Relaxed structures: Cmcm MgTi2O5(110) on P63mc ZnO(10-10)

1 cell of MgTi2O5(110) on 3 of ZnO(10-10), with [1-10] along [0001]; the film is strained by +0.1% and −2.7% in the plane and +1.1% along its normal. The learned potential PET-MAD placed the film on the substrate, for up to three pairs of terminations. DFT then relaxed up to 6 Å on each side of the interface, with the rest of the substrate held and the rest of the film rigid, and the same atoms of each slab alone.

The interface (12 Mg, 108 O, 24 Ti and 48 Zn atoms), relaxed in r2SCAN+rVV10:
192
Lattice="0 5.2019 0 -9.6961 0 0 0 0 56" pbc="T T F"
O -8.083 3.217 7.166
O -4.851 3.217 7.166
O -1.619 3.217 7.166
Zn -8.087 5.027 7.49
Zn -4.855 5.027 7.49
Zn -1.623 5.027 7.49
Zn -6.467 2.608 7.968
Zn -3.235 2.608 7.968
Zn -0.003 2.608 7.968
O -6.471 0.644 8.095
O -3.239 0.644 8.095
O -0.007 0.644 8.095
O -6.465 3.235 9.925
O -3.233 3.235 9.925
O -0.001 3.235 9.925
Zn -6.465 5.194 9.997
Zn -3.233 5.194 9.997
Zn -0.001 5.194 9.997
Zn -8.081 2.624 10.842
Zn -4.849 2.624 10.842
Zn -1.617 2.624 10.842
O -8.081 0.644 10.874
O -4.849 0.644 10.874
O -1.617 0.644 10.874
Zn -8.08 0.002 12.728
Zn -4.848 0.002 12.728
Zn -1.616 0.002 12.728
O -8.08 3.228 12.728
O -4.848 3.228 12.728
O -1.616 3.228 12.728
O -6.464 0.627 13.661
O -3.232 0.627 13.661
O 0 0.627 13.661
Zn -6.464 2.603 13.661
Zn -3.232 2.603 13.661
Zn 0 2.603 13.661
Zn -6.464 0.002 15.527
Zn -3.232 0.002 15.527
Zn 0 0.002 15.527
O -6.464 3.228 15.527
O -3.232 3.228 15.527
O 0 3.228 15.527
O -8.08 0.627 16.46
O -4.848 0.627 16.46
O -1.616 0.627 16.46
Zn -8.08 2.603 16.46
Zn -4.848 2.603 16.46
Zn -1.616 2.603 16.46
Zn -8.08 0.002 18.326
Zn -4.848 0.002 18.326
Zn -1.616 0.002 18.326
O -8.08 3.228 18.326
O -4.848 3.228 18.326
O -1.616 3.228 18.326
O -6.464 0.627 19.259
O -3.232 0.627 19.259
O 0 0.627 19.259
Zn -6.464 2.603 19.259
Zn -3.232 2.603 19.259
Zn 0 2.603 19.259
Zn -6.464 0.002 21.125
Zn -3.232 0.002 21.125
Zn 0 0.002 21.125
O -6.464 3.228 21.125
O -3.232 3.228 21.125
O 0 3.228 21.125
O -8.08 0.627 22.058
O -4.848 0.627 22.058
O -1.616 0.627 22.058
Zn -8.08 2.603 22.058
Zn -4.848 2.603 22.058
Zn -1.616 2.603 22.058
Zn -8.019 0.021 23.939
Zn -4.91 0.021 23.94
Zn -1.616 0 23.924
O -8.002 3.247 23.918
O -4.926 3.246 23.918
O -1.615 3.234 23.888
Zn -9.651 2.588 24.71
Zn -3.276 2.589 24.71
O -9.674 0.626 24.81
O -3.255 0.626 24.81
O -6.464 0.656 24.994
Zn -6.464 2.645 25.009
O -3.226 3.243 26.536
O -0.003 3.242 26.537
Zn -9.657 0.006 26.686
Zn -3.272 0.007 26.686
Zn -6.465 0.118 26.93
O -6.464 3.31 26.9
Zn -1.615 2.466 27.228
O -1.616 0.591 27.535
O -8.161 0.802 27.732
O -4.769 0.803 27.732
Zn -8.192 2.807 27.762
Zn -4.735 2.807 27.758
O -9.366 3.896 29.078
O -3.566 3.894 29.078
Mg -1.616 5.023 29.416
O -6.465 4.77 29.454
Ti -8.22 0.325 29.695
Ti -4.71 0.326 29.696
O -2.945 1.146 30.036
O -0.289 1.145 30.041
O -7.752 2.019 30.263
O -5.178 2.016 30.272
Ti -9.519 2.785 30.666
Ti -3.413 2.784 30.665
Mg -6.465 3.367 30.937
O -1.616 3.588 30.895
O -8.277 4.445 31.323
O -4.653 4.448 31.321
O -9.495 2.594 32.6
O -3.435 2.598 32.599
O -6.462 3.442 32.948
Mg -1.618 3.656 32.979
Ti -8.253 4.248 33.243
Ti -4.678 4.255 33.241
O -2.915 5.043 33.542
O -0.319 5.037 33.551
O -7.772 0.665 33.878
O -5.16 0.675 33.872
Ti -9.534 1.457 34.187
Ti -3.397 1.459 34.185
Mg -6.474 2.046 34.411
O -1.618 2.263 34.489
O -8.283 3.101 34.809
O -4.629 3.118 34.816
O -3.443 1.248 36.118
O -9.485 1.262 36.125
O -6.453 2.107 36.447
Mg -1.601 2.321 36.525
Ti -4.662 2.914 36.749
Ti -8.229 2.908 36.753
O -0.301 3.723 37.014
O -2.915 3.684 37.082
O -7.772 4.504 37.444
O -5.159 4.546 37.377
Ti -9.541 0.118 37.705
Ti -3.41 0.116 37.71
Mg -6.474 0.706 37.933
O -1.618 0.923 38.01
O -8.283 1.761 38.331
O -4.629 1.778 38.339
O -9.485 5.124 39.647
O -3.443 5.11 39.64
O -6.453 0.767 39.969
Mg -1.601 0.981 40.047
Ti -8.229 1.568 40.275
Ti -4.662 1.574 40.271
O -0.301 2.383 40.537
O -2.915 2.344 40.604
O -5.159 3.206 40.9
O -7.772 3.164 40.966
Ti -9.541 3.98 41.227
Ti -3.41 3.978 41.232
Mg -6.474 4.568 41.455
O -1.618 4.785 41.533
O -8.283 0.421 41.853
O -4.629 0.438 41.861
O -9.485 3.784 43.169
O -3.443 3.77 43.162
O -6.453 4.629 43.492
Mg -1.601 4.843 43.569
Ti -8.229 0.228 43.797
Ti -4.662 0.234 43.793
O -2.914 1.032 44.046
O -0.295 1.041 44.036
O -5.153 1.848 44.443
O -7.754 1.851 44.443
Ti -9.506 2.658 44.683
Ti -3.399 2.659 44.69
Mg -6.454 3.257 45.002
O -1.613 3.451 45.021
O -8.294 4.283 45.387
O -4.605 4.276 45.39
O -9.555 2.37 46.627
O -3.353 2.361 46.63
O -6.457 3.265 47.025
Mg -1.607 3.541 47.043
Ti -8.247 4.03 47.443
Ti -4.662 4.026 47.44
O -2.935 4.85 47.602
O -0.279 4.865 47.568
Ti -9.548 1.379 48.142
Ti -3.369 1.376 48.147
O -7.79 0.389 48.236
O -5.135 0.394 48.201
Mg -6.462 1.846 48.468
O -1.607 1.892 48.659
O -8.34 2.768 48.833
O -4.576 2.76 48.836

The strained slab of Cmcm MgTi2O5(110) alone (12 Mg, 60 O and 24 Ti atoms), relaxed in r2SCAN+rVV10:
96
Lattice="0 5.2019 0 -9.6961 0 0 0 0 33.6" pbc="T T F"
O -3.5 4.135 6.95
O -9.425 4.133 6.95
O -6.464 4.996 7.149
Mg -1.615 5.054 7.312
Ti -8.223 0.324 7.649
Ti -4.703 0.324 7.646
O -2.943 1.306 7.565
O -0.285 1.305 7.56
O -7.792 2.043 8.217
O -5.135 2.046 8.208
Ti -9.52 2.874 8.336
Ti -3.408 2.875 8.338
Mg -6.463 3.371 8.745
O -1.614 3.633 8.756
O -8.215 4.531 9.159
O -4.713 4.535 9.157
O -9.479 2.617 10.396
O -3.451 2.623 10.393
O -6.461 3.458 10.767
Mg -1.617 3.652 10.777
Ti -8.258 4.243 11.113
Ti -4.673 4.25 11.111
O -2.916 5.066 11.314
O -0.316 5.06 11.322
O -7.773 0.656 11.746
O -5.157 0.667 11.738
Ti -9.538 1.485 11.964
Ti -3.391 1.487 11.962
Mg -6.473 2.051 12.228
O -1.617 2.268 12.306
O -8.282 3.106 12.626
O -4.628 3.123 12.634
O -9.484 1.267 13.943
O -3.442 1.253 13.935
O -6.452 2.112 14.264
Mg -1.6 2.326 14.342
Ti -8.228 2.913 14.57
Ti -4.661 2.919 14.566
O -0.3 3.728 14.832
O -2.914 3.688 14.899
O -5.158 4.551 15.195
O -7.771 4.508 15.261
Ti -9.54 0.123 15.522
Ti -3.409 0.121 15.527
Mg -6.473 0.711 15.75
O -1.617 0.928 15.828
O -8.282 1.766 16.148
O -4.628 1.783 16.156
O -9.484 5.129 17.465
O -3.442 5.115 17.457
O -6.452 0.772 17.787
Mg -1.6 0.986 17.864
Ti -8.228 1.573 18.093
Ti -4.661 1.579 18.088
O -2.914 2.349 18.421
O -0.3 2.388 18.354
O -5.158 3.211 18.717
O -7.771 3.168 18.783
Ti -9.54 3.985 19.044
Ti -3.409 3.983 19.049
Mg -6.473 4.573 19.272
O -1.617 4.79 19.35
O -8.282 0.426 19.671
O -4.628 0.443 19.678
O -9.484 3.789 20.987
O -3.442 3.775 20.98
O -6.452 4.634 21.309
Mg -1.6 4.848 21.386
Ti -8.228 0.233 21.615
Ti -4.661 0.239 21.61
O -2.913 1.037 21.863
O -0.294 1.046 21.853
O -7.753 1.856 22.26
O -5.152 1.853 22.26
Ti -9.505 2.663 22.5
Ti -3.398 2.664 22.507
Mg -6.453 3.262 22.819
O -1.611 3.456 22.838
O -8.293 4.288 23.204
O -4.604 4.281 23.207
O -9.554 2.375 24.444
O -3.352 2.365 24.447
O -6.456 3.27 24.843
Mg -1.606 3.546 24.86
Ti -8.246 4.035 25.26
Ti -4.661 4.031 25.257
O -2.934 4.855 25.419
O -0.278 4.87 25.385
O -5.134 0.399 26.018
Ti -9.547 1.384 25.959
Ti -3.368 1.381 25.964
O -7.79 0.394 26.053
Mg -6.461 1.851 26.285
O -1.607 1.897 26.476
O -8.339 2.773 26.65
O -4.575 2.765 26.654
